Relaxed structures: C2/m As2Te3(001) on Pmc21 AlInN2(100) [wurtzite (11-20)]

3 cells of As2Te3(001) on 3 of AlInN2(100), with [110] along [01-1]; the film is strained by +4.0% and +1.0% in the plane and −1.6% along its normal. The learned potential PET-MAD placed the film on the substrate, for up to three pairs of terminations. DFT then relaxed up to 6 Å on each side of the interface, with the rest of the substrate held and the rest of the film rigid, and the same atoms of each slab alone.

The interface (36 Al, 36 As, 36 In, 72 N and 54 Te atoms), relaxed in r2SCAN+rVV10:
234
Lattice="5.3682 5.7621 0 -10.7364 5.7621 0 0 0 61.44" pbc="T T F"
N -3.545 2.096 6.603
N 1.824 2.096 6.603
N -6.229 3.668 6.602
N -0.86 3.668 6.602
N -3.545 7.858 6.603
N -6.229 9.431 6.602
Al 0.074 2.176 6.917
Al -2.609 3.588 6.917
Al 2.759 3.588 6.917
Al -5.294 7.938 6.917
Al 0.074 7.938 6.917
Al -2.609 9.351 6.917
In -5.394 4.79 8.189
In -0.026 4.79 8.189
In -8.078 6.738 8.188
In -2.71 6.738 8.188
In 2.658 6.738 8.188
In -5.394 10.552 8.189
N -0.536 1.093 8.31
N -8.587 4.671 8.31
N -3.219 4.671 8.31
N 2.15 4.671 8.31
N -5.904 6.856 8.31
N -0.536 6.856 8.31
Al 0.015 1.969 9.946
N -3.467 2.084 9.898
N 1.902 2.084 9.898
N -6.149 3.679 9.897
N -0.781 3.679 9.897
Al -2.668 3.794 9.946
Al 2.7 3.794 9.946
Al -5.353 7.731 9.946
Al 0.015 7.731 9.946
N -3.467 7.846 9.898
N -6.149 9.441 9.897
Al -2.668 9.556 9.946
N -0.499 1.093 11.559
N -8.551 4.669 11.559
In -5.364 4.748 11.559
N -3.183 4.669 11.559
In 0.004 4.748 11.559
N 2.185 4.669 11.559
In -8.048 6.776 11.559
In -2.68 6.776 11.559
In 2.688 6.776 11.559
N -5.867 6.855 11.559
N -0.499 6.855 11.559
In -5.364 10.511 11.559
Al 0.011 1.957 13.203
N -3.481 2.109 13.203
N 1.888 2.109 13.203
N -6.165 3.653 13.203
N -0.796 3.653 13.203
Al -2.673 3.805 13.203
Al 2.695 3.805 13.203
Al -5.357 7.719 13.203
Al 0.011 7.719 13.203
N -3.481 7.871 13.203
N -6.165 9.415 13.203
Al -2.673 9.568 13.203
N -0.499 1.093 14.847
N -8.551 4.669 14.847
In -5.364 4.748 14.847
N -3.183 4.669 14.847
In 0.004 4.748 14.847
N 2.185 4.669 14.847
In -8.048 6.776 14.847
In -2.68 6.776 14.847
In 2.688 6.776 14.847
N -5.867 6.855 14.847
N -0.499 6.855 14.847
In -5.364 10.511 14.847
Al 0.011 1.957 16.491
N -3.481 2.109 16.491
N 1.888 2.109 16.491
N -6.165 3.653 16.491
N -0.796 3.653 16.491
Al -2.673 3.805 16.491
Al 2.695 3.805 16.491
Al -5.357 7.719 16.491
Al 0.011 7.719 16.491
N -3.481 7.871 16.491
N -6.165 9.415 16.491
Al -2.673 9.568 16.491
N -0.499 1.093 18.135
N -8.551 4.669 18.135
In -5.364 4.748 18.135
N -3.183 4.669 18.135
In 0.004 4.748 18.135
N 2.185 4.669 18.135
In -8.048 6.776 18.135
In -2.68 6.776 18.135
In 2.688 6.776 18.135
N -5.867 6.855 18.135
N -0.499 6.855 18.135
In -5.364 10.511 18.135
Al 0.011 1.957 19.779
N -3.481 2.109 19.779
N 1.888 2.109 19.779
N -6.165 3.653 19.779
N -0.796 3.653 19.779
Al -2.673 3.805 19.779
Al 2.695 3.805 19.779
Al -5.357 7.719 19.779
Al 0.011 7.719 19.779
N -3.481 7.871 19.779
N -6.165 9.415 19.779
Al -2.673 9.568 19.779
N -8.573 4.673 21.434
N -3.189 4.674 21.38
In -0.019 4.744 21.444
N 2.151 4.675 21.355
In -8.056 6.774 21.443
N -5.881 6.844 21.365
In -2.709 6.776 21.436
N -0.521 6.846 21.398
In 2.664 6.768 21.439
In -5.376 10.517 21.437
N -0.522 1.104 21.457
In -5.383 4.748 21.458
Al -2.672 3.846 23.044
Al 2.634 3.811 22.978
Al -5.393 7.672 23.029
Al -0.02 7.745 22.981
N -6.218 9.374 23.033
Al -0.013 1.984 23.091
N 1.849 2.094 23.114
N -3.508 2.15 23.072
N -6.238 3.643 23.106
N -0.778 3.688 23.15
N -3.512 7.88 23.102
Al -2.738 9.572 23.083
N -3.258 4.711 24.525
N 2.229 4.782 24.487
N -5.948 6.714 24.488
N -0.545 6.819 24.578
In -5.319 4.738 24.743
In -2.801 6.688 24.709
N -3.452 10.463 24.685
N -0.597 1.13 24.76
In 0.12 4.701 24.848
In 2.546 6.843 24.761
In -7.982 6.864 24.769
In -5.865 10.405 24.816
As -0.212 7.977 26.004
As -3.153 10.169 26.482
As -0.465 1.513 26.634
Te -1.131 4.047 27.261
Te -8.596 7.854 27.333
Te -2.445 7.638 27.358
Te 1.616 6.863 27.458
Te -5.603 9.716 27.474
Te -5.191 5.66 27.689
As -7.393 5.749 29.219
As -3.948 3.905 29.284
As -0.496 1.47 29.807
Te 0.715 3.698 30.594
Te -6.381 7.715 30.675
Te -2.736 5.846 30.761
Te -6.14 3.688 30.937
Te -2.68 1.671 31.304
Te -9.819 5.518 31.264
As -1.492 3.877 32.368
As -5.071 5.798 32.368
As -8.65 7.718 32.368
Te 3.367 4.29 33.81
Te -0.212 6.21 33.81
Te -3.791 8.131 33.81
Te -0.113 2.149 34.276
Te -3.691 4.069 34.276
Te -7.27 5.99 34.276
As 1.056 4.288 35.295
As -2.523 6.209 35.295
As -6.102 8.13 35.295
As -2.587 1.842 36.504
As -6.166 3.763 36.504
As -9.744 5.683 36.504
Te -1.416 3.981 37.539
Te -4.995 5.902 37.539
Te -8.574 7.822 37.539
Te 4.051 5.674 37.988
Te 0.472 7.594 37.988
Te -3.106 9.515 37.988
As -0.053 2.232 39.439
As -3.632 4.152 39.439
As -7.211 6.073 39.439
Te 1.168 4.495 40.46
Te -2.411 6.416 40.46
Te -5.99 8.336 40.46
Te -2.308 2.357 41.183
Te -5.886 4.278 41.183
Te -9.465 6.198 41.183
As 2.482 2.699 42.2
As -1.097 4.62 42.2
As -4.676 6.54 42.2
Te 3.763 5.032 43.642
Te 0.184 6.953 43.642
Te -3.395 8.874 43.642
Te 0.283 2.892 44.107
Te -3.296 4.812 44.107
Te -6.875 6.733 44.107
As 1.451 5.031 45.126
As -2.128 6.952 45.126
As -5.706 8.873 45.126
As -2.191 2.585 46.336
As -5.77 4.506 46.336
As -9.349 6.426 46.336
Te 2.558 2.803 47.371
Te -1.021 4.724 47.371
Te -4.6 6.645 47.371
Te -0.922 0.655 47.819
Te -4.5 2.575 47.819
Te -8.079 4.496 47.819
As 0.342 2.974 49.271
As -3.236 4.895 49.271
As -6.815 6.816 49.271
Te 1.544 5.238 50.295
Te -2.035 7.159 50.295
Te -5.614 9.08 50.295
Te -1.901 3.09 51.02
Te -5.479 5.01 51.02
Te -9.058 6.931 51.02
As 2.87 3.411 52.047
As -0.709 5.332 52.047
As -4.288 7.253 52.047
Te 4.155 5.831 53.4
Te 0.576 7.752 53.4
Te -3.003 9.672 53.4
Te 0.706 3.681 53.991
Te -2.873 5.601 53.991
Te -6.452 7.522 53.991
As 1.862 5.849 54.826
As -1.717 7.77 54.826
As -5.296 9.691 54.826

The strained slab of C2/m As2Te3(001) alone (36 As and 54 Te atoms), relaxed in r2SCAN+rVV10:
90
Lattice="5.3682 5.7621 0 -10.7364 5.7621 0 0 0 43.2" pbc="T T F"
As 2.312 6.788 7.624
As -1.266 8.709 7.625
As -4.844 10.63 7.625
Te -1.887 3.2 8.406
Te -5.466 5.121 8.407
Te -9.045 7.042 8.407
Te 3.627 4.928 9.109
Te 0.048 6.849 9.109
Te -3.53 8.769 9.11
As -0.455 1.583 10.358
As -4.034 3.503 10.358
As -7.613 5.424 10.357
Te 0.728 3.797 11.417
Te -2.851 5.718 11.417
Te -6.43 7.638 11.417
Te -2.712 1.66 12.098
Te -6.29 3.581 12.097
Te -9.869 5.502 12.097
As -1.519 3.903 13.149
As -5.098 5.823 13.149
As -8.677 7.744 13.149
Te 3.34 4.315 14.591
Te -0.239 6.236 14.591
Te -3.817 8.157 14.591
Te -0.14 2.174 15.057
Te -3.718 4.095 15.057
Te -7.297 6.016 15.057
As 1.029 4.314 16.076
As -2.55 6.235 16.076
As -6.129 8.155 16.076
As -2.614 1.867 17.285
As -6.193 3.788 17.285
As -9.771 5.709 17.285
Te -1.443 4.007 18.321
Te -5.022 5.927 18.321
Te -8.601 7.848 18.321
Te 4.024 5.699 18.769
Te 0.445 7.62 18.769
Te -3.133 9.541 18.769
As -0.08 2.257 20.22
As -3.659 4.178 20.22
As -7.238 6.099 20.22
Te 1.141 4.521 21.241
Te -2.438 6.441 21.241
Te -6.016 8.362 21.241
Te -2.335 2.383 21.964
Te -5.913 4.303 21.964
Te -9.492 6.224 21.964
As 2.455 2.725 22.981
As -1.124 4.646 22.981
As -4.703 6.566 22.981
Te 3.736 5.058 24.423
Te 0.157 6.979 24.423
Te -3.422 8.9 24.423
Te 0.256 2.917 24.888
Te -3.323 4.838 24.888
Te -6.902 6.759 24.888
As 1.424 5.057 25.907
As -2.155 6.978 25.907
As -5.733 8.898 25.907
As -2.218 2.61 27.117
As -5.797 4.531 27.117
As -9.376 6.452 27.117
Te 2.531 2.829 28.152
Te -1.048 4.75 28.152
Te -4.627 6.67 28.152
Te -0.949 0.68 28.601
Te -4.527 2.601 28.601
Te -8.106 4.522 28.601
As 0.315 3 30.052
As -3.263 4.921 30.052
As -6.842 6.842 30.052
Te 1.517 5.264 31.076
Te -2.062 7.185 31.076
Te -5.641 9.105 31.076
Te -1.928 3.115 31.801
Te -5.507 5.036 31.801
Te -9.085 6.957 31.801
As 2.843 3.437 32.828
As -0.736 5.358 32.828
As -4.315 7.278 32.828
Te 4.128 5.857 34.181
Te 0.549 7.777 34.181
Te -3.03 9.698 34.181
Te 0.679 3.706 34.772
Te -2.9 5.627 34.772
Te -6.479 7.548 34.772
As 1.835 5.875 35.607
As -1.744 7.796 35.607
As -5.323 9.717 35.607

The interface (36 Al, 36 As, 36 In, 72 N and 54 Te atoms), relaxed in r2SCAN+rVV10:
234
Lattice="5.3682 5.7621 0 -10.7364 5.7621 0 0 0 61.44" pbc="T T F"
N -0.557 1.071 6.756
N -8.611 4.695 6.758
N -3.243 4.695 6.758
N 2.125 4.695 6.758
In -5.298 4.851 6.795
In 0.07 4.851 6.795
In -7.981 6.677 6.798
In -2.613 6.677 6.798
In 2.756 6.677 6.798
N -5.925 6.833 6.756
N -0.557 6.833 6.756
In -5.298 10.613 6.795
Al -0.011 1.951 8.317
N -3.499 2.113 8.301
N 1.87 2.113 8.301
N -6.182 3.653 8.301
N -0.814 3.653 8.301
Al -2.695 3.813 8.317
Al 2.674 3.813 8.317
Al -5.379 7.714 8.317
Al -0.011 7.714 8.317
N -3.499 7.875 8.301
N -6.182 9.415 8.301
Al -2.695 9.576 8.317
N -0.51 1.095 9.984
N -8.561 4.669 9.985
N -3.193 4.669 9.985
N 2.175 4.669 9.985
In -5.377 4.753 9.981
In -0.009 4.753 9.981
In -8.062 6.772 9.98
In -2.693 6.772 9.98
In 2.675 6.772 9.98
N -5.878 6.857 9.984
N -0.51 6.857 9.984
In -5.377 10.515 9.981
Al 0.011 1.957 11.616
N -3.481 2.109 11.616
N 1.888 2.109 11.616
N -6.165 3.653 11.616
N -0.796 3.653 11.616
Al -2.673 3.805 11.616
Al 2.695 3.805 11.616
Al -5.357 7.719 11.616
Al 0.011 7.719 11.616
N -3.481 7.871 11.616
N -6.165 9.415 11.616
Al -2.673 9.568 11.616
N -0.499 1.093 13.26
N -8.551 4.669 13.26
In -5.364 4.748 13.26
N -3.183 4.669 13.26
In 0.004 4.748 13.26
N 2.185 4.669 13.26
In -8.048 6.776 13.26
In -2.68 6.776 13.26
In 2.688 6.776 13.26
N -5.867 6.855 13.26
N -0.499 6.855 13.26
In -5.364 10.511 13.26
Al 0.011 1.957 14.904
N -3.481 2.109 14.904
N 1.888 2.109 14.904
N -6.165 3.653 14.904
N -0.796 3.653 14.904
Al -2.673 3.805 14.904
Al 2.695 3.805 14.904
Al -5.357 7.719 14.904
Al 0.011 7.719 14.904
N -3.481 7.871 14.904
N -6.165 9.415 14.904
Al -2.673 9.568 14.904
N -0.499 1.093 16.549
N -8.551 4.669 16.549
In -5.364 4.748 16.549
N -3.183 4.669 16.549
In 0.004 4.748 16.549
N 2.185 4.669 16.549
In -8.048 6.776 16.549
In -2.68 6.776 16.549
In 2.688 6.776 16.549
N -5.867 6.855 16.549
N -0.499 6.855 16.549
In -5.364 10.511 16.549
Al 0.011 1.957 18.192
N -3.481 2.109 18.192
N 1.888 2.109 18.192
N -6.165 3.653 18.192
N -0.796 3.653 18.192
Al -2.673 3.805 18.192
Al 2.695 3.805 18.192
Al -5.357 7.719 18.192
Al 0.011 7.719 18.192
N -3.481 7.871 18.192
N -6.165 9.415 18.192
Al -2.673 9.568 18.192
N -0.499 1.093 19.837
N -8.551 4.669 19.837
In -5.364 4.748 19.837
N -3.183 4.669 19.837
In 0.004 4.748 19.837
N 2.185 4.669 19.837
In -8.048 6.776 19.837
In -2.68 6.776 19.837
In 2.688 6.776 19.837
N -5.867 6.855 19.837
N -0.499 6.855 19.837
In -5.364 10.511 19.837
Al 0.018 1.985 21.443
N -3.468 2.085 21.526
N 1.898 2.093 21.483
N -6.14 3.672 21.527
N -0.782 3.688 21.496
Al -2.665 3.794 21.461
Al 2.678 3.797 21.464
Al -5.347 7.716 21.461
Al 0.014 7.719 21.481
N -3.468 7.855 21.488
N -6.175 9.399 21.462
Al -2.653 9.549 21.466
N -0.512 1.054 23.022
In -5.311 10.531 23.017
N -8.522 4.667 23.106
N -3.237 4.651 23.075
N 2.161 4.688 23.102
N -5.887 6.889 23.117
N -0.541 6.871 23.121
In -0.023 4.744 23.244
In -5.389 4.806 23.188
In -2.731 6.745 23.198
In -8.05 6.769 23.188
In 2.703 6.751 23.183
Al 0.086 1.994 24.555
Al 2.686 3.708 24.627
Al -2.642 3.751 24.61
N 1.871 2.117 24.736
N -0.877 3.509 24.706
Al -5.326 7.821 24.67
Al -0.086 7.763 24.692
N -6.151 9.52 24.726
Al -2.741 9.462 24.678
N -3.572 2.093 24.846
N -3.533 7.857 24.757
N -6.22 3.749 24.899
As -5.719 10.94 25.973
As 2.073 7.519 26.725
As -5.934 4.29 26.759
Te -3.329 4.826 26.932
Te -0.456 6.816 27.138
Te 2.721 4.808 27.156
Te -6.256 6.961 27.198
Te -3.74 9.915 27.283
Te 0.433 2.394 27.516
As -8.565 6.654 28.831
As -1.401 2.385 29.438
As -5.331 4.097 29.846
Te -0.482 4.611 30.537
Te -4.129 6.385 30.477
Te -7.547 8.627 30.633
Te -0.186 0.597 31.004
Te -7.539 4.431 31.238
Te -3.958 2.448 31.406
As 0.853 2.805 32.268
As -2.726 4.726 32.268
As -6.304 6.646 32.268
Te 2.134 5.138 33.71
Te -1.445 7.059 33.71
Te -5.024 8.98 33.71
Te -1.346 2.997 34.175
Te -4.925 4.918 34.175
Te -8.504 6.839 34.175
As -0.178 5.137 35.194
As -3.756 7.058 35.194
As -7.335 8.978 35.194
As -0.241 0.77 36.404
As -3.82 2.691 36.404
As -7.399 4.611 36.404
Te 0.929 2.909 37.439
Te -2.65 4.83 37.439
Te -6.229 6.75 37.439
Te 2.818 6.522 37.888
Te -0.761 8.443 37.888
Te -4.34 10.364 37.888
As -1.286 3.08 39.339
As -4.865 5.001 39.339
As -8.444 6.922 39.339
Te -0.065 5.344 40.36
Te -3.644 7.264 40.36
Te -7.223 9.185 40.36
Te 0.038 1.285 41.083
Te -3.541 3.206 41.083
Te -7.12 5.127 41.083
As 1.249 3.548 42.099
As -2.33 5.469 42.099
As -5.909 7.389 42.099
Te 2.529 5.881 43.541
Te -1.05 7.802 43.541
Te -4.628 9.723 43.541
Te -0.95 3.74 44.007
Te -4.529 5.661 44.007
Te -8.108 7.582 44.007
As 0.218 5.88 45.026
As -3.361 7.801 45.026
As -6.94 9.721 45.026
As 0.154 1.513 46.235
As -3.425 3.433 46.235
As -7.003 5.354 46.235
Te 1.325 3.652 47.271
Te -2.254 5.573 47.271
Te -5.833 7.493 47.271
Te -2.155 1.503 47.719
Te -5.734 3.424 47.719
Te -9.312 5.345 47.719
As -0.891 3.823 49.17
As -4.47 5.744 49.17
As -8.049 7.665 49.17
Te 0.31 6.087 50.194
Te -3.269 8.008 50.194
Te -6.847 9.928 50.194
Te 0.445 2.018 50.92
Te -3.134 3.938 50.92
Te -6.713 5.859 50.92
As 1.636 4.26 51.947
As -1.943 6.181 51.947
As -5.521 8.101 51.947
Te 2.922 6.68 53.3
Te -0.657 8.601 53.3
Te -4.236 10.521 53.3
Te -0.528 4.529 53.89
Te -4.106 6.45 53.89
Te -7.685 8.371 53.89
As 4.207 4.777 54.725
As 0.628 6.698 54.725
As -2.95 8.619 54.725
